Relaxed surfaces of DyPaO4 (P42/mmc)

Miller indices refer to the conventional cell with roughly a = 5.4 Å, c = 10.7 Å. A slab's termination, or an adsorbate's site, needn't be the most stable one. Unless it was free, the lattice is the bulk crystal's, which may come from another functional.

A (112) slab (16 Dy, 64 O and 16 Pa atoms), relaxed in r2SCAN:
96
Lattice="7.581 0 0 0 13.121 0 0 0 26.3884" pbc="T T F"
O 1.993 5.389 7.748
O 1.797 11.949 7.748
O 0.086 2.12 7.764
O 3.637 2.26 7.795
O 5.537 5.558 7.799
O 3.704 8.68 7.764
O 0.153 8.82 7.795
O 5.835 12.119 7.799
Dy 3.79 0.011 8.589
Pa 1.91 3.253 8.553
Dy 5.645 3.31 8.601
Pa 3.798 6.541 8.559
Dy 0 6.572 8.589
Pa 1.881 9.813 8.553
Dy 5.726 9.871 8.601
Pa 7.573 13.101 8.559
O 1.839 1.049 9.332
O 0.04 4.352 9.331
O 1.952 7.609 9.332
O 3.751 10.912 9.331
O 5.692 1.121 9.376
O 3.735 4.389 9.364
O 5.68 7.682 9.376
O 0.055 10.95 9.364
O 1.846 3.279 10.839
O 1.945 9.84 10.839
O 7.508 0.021 10.858
O 5.729 3.282 10.874
O 7.548 6.528 10.86
O 3.864 6.581 10.858
O 5.643 9.843 10.874
O 3.824 13.089 10.86
Dy 1.885 1.083 11.647
Pa 5.682 1.09 11.637
Pa 0.009 4.366 11.636
Dy 1.905 7.644 11.647
Pa 5.69 7.65 11.637
Pa 3.782 10.926 11.636
Dy 3.79 4.37 11.653
Dy 0.001 10.931 11.653
O 3.841 2.155 12.434
O 7.532 2.208 12.39
O 1.858 5.438 12.439
O 5.742 5.478 12.394
O 7.53 8.716 12.434
O 3.84 8.769 12.39
O 1.933 11.998 12.439
O 5.629 12.038 12.394
O 5.648 1.103 13.95
O 5.723 7.664 13.95
O 1.952 1.064 13.994
O 3.741 4.333 13.998
O 0.051 4.386 13.954
O 1.839 7.624 13.994
O 0.049 10.894 13.998
O 3.74 10.946 13.954
Dy -0.001 2.171 14.735
Dy 5.676 5.458 14.742
Dy 3.791 8.731 14.735
Dy 5.696 12.018 14.742
Pa 3.799 2.176 14.752
Pa 1.891 5.451 14.751
Pa 7.572 8.736 14.752
Pa 1.899 12.012 14.751
O 3.757 0.013 15.528
O 1.938 3.259 15.514
O 5.636 3.262 15.55
O 3.717 6.52 15.53
O 0.033 6.574 15.528
O 1.852 9.82 15.514
O 5.735 9.822 15.55
O 0.073 13.081 15.53
O 7.526 2.152 17.024
O 1.901 5.42 17.013
O 3.846 8.712 17.024
O 1.889 11.98 17.013
O 3.83 2.189 17.058
O 5.629 5.493 17.056
O 7.541 8.75 17.058
O 5.742 12.053 17.056
Pa 0.008 0 17.83
Dy 1.855 3.231 17.788
Pa 5.7 3.289 17.836
Dy 0 6.53 17.8
Pa 3.783 6.561 17.83
Dy 1.936 9.791 17.788
Pa 5.671 9.849 17.836
Dy 3.791 13.09 17.8
O 1.746 0.983 18.589
O 5.784 1.152 18.64
O 7.428 4.281 18.593
O 3.877 4.422 18.625
O 2.044 7.543 18.589
O 5.588 7.713 18.64
O 3.944 10.842 18.593
O 7.495 10.982 18.625

A (111) slab (12 Dy, 48 O and 12 Pa atoms), relaxed in r2SCAN with the first 28 atoms held:
72
Lattice="7.581 0 0 3.7905 11.3603 0 0 0 26.2878" pbc="T T F"
O 5.651 3.793 11.323
O 7.618 9.472 11.325
O 1.93 3.768 11.393
O 3.753 9.449 11.391
Pa 3.79 5.042 11.805
Dy 7.581 5.042 11.805
O 3.753 0.635 12.218
O 9.511 6.316 12.216
O 7.618 0.612 12.284
O 5.651 6.291 12.286
Pa 1.895 1.886 12.698
Dy 5.686 1.886 12.698
O 3.753 3.16 13.112
O 9.511 8.841 13.11
O 7.618 3.137 13.178
O 5.651 8.816 13.18
Pa 3.79 10.09 13.591
Dy 7.581 10.09 13.591
O 1.86 0.004 14.003
O 3.828 5.683 14.005
O 7.544 5.66 14.071
O 9.511 11.339 14.073
Pa 5.686 6.934 14.485
Dy 9.476 6.934 14.485
O 1.86 2.528 14.897
O 3.828 8.208 14.899
O 5.721 2.504 14.967
O 7.544 8.184 14.965
O 5.771 4.71 7.777
O 1.738 4.987 7.762
Dy 3.774 6.143 8.382
Pa 7.609 6.138 8.354
O 5.829 7.26 8.541
O 3.842 1.782 8.683
O 7.472 1.911 8.676
O 9.424 7.429 8.689
Pa 5.705 3.046 9.149
Dy 1.86 3.109 9.176
O 3.79 4.364 9.606
O 7.559 4.393 9.63
O 9.408 10.132 9.612
O 5.798 10.233 9.555
Pa 7.553 11.347 10.046
Dy 0.008 0.025 10.071
O 3.785 6.919 10.432
O 7.623 6.937 10.439
O 1.908 1.288 10.537
O 5.643 1.266 10.486
Dy 5.708 8.24 10.788
Pa 9.473 8.241 10.835
Dy 3.792 3.723 15.501
Pa 7.593 3.747 15.46
O 1.88 5.054 15.848
O 3.759 10.73 15.77
O 7.611 10.675 15.786
O 5.715 5.036 15.855
Dy 1.92 0.585 16.22
Pa 5.665 0.634 16.238
O 3.91 1.729 16.722
O 7.523 1.88 16.691
O 5.676 7.568 16.662
O 9.458 7.624 16.67
Dy 3.799 8.882 17.121
Pa 7.56 8.911 17.138
O 7.689 4.648 17.641
O 5.794 10.051 17.616
O 9.397 10.195 17.604
O 3.683 4.609 17.7
Dy 5.657 5.812 17.912
Pa 1.967 5.851 17.923
O 3.645 7.051 18.533
O 7.653 7.209 18.493
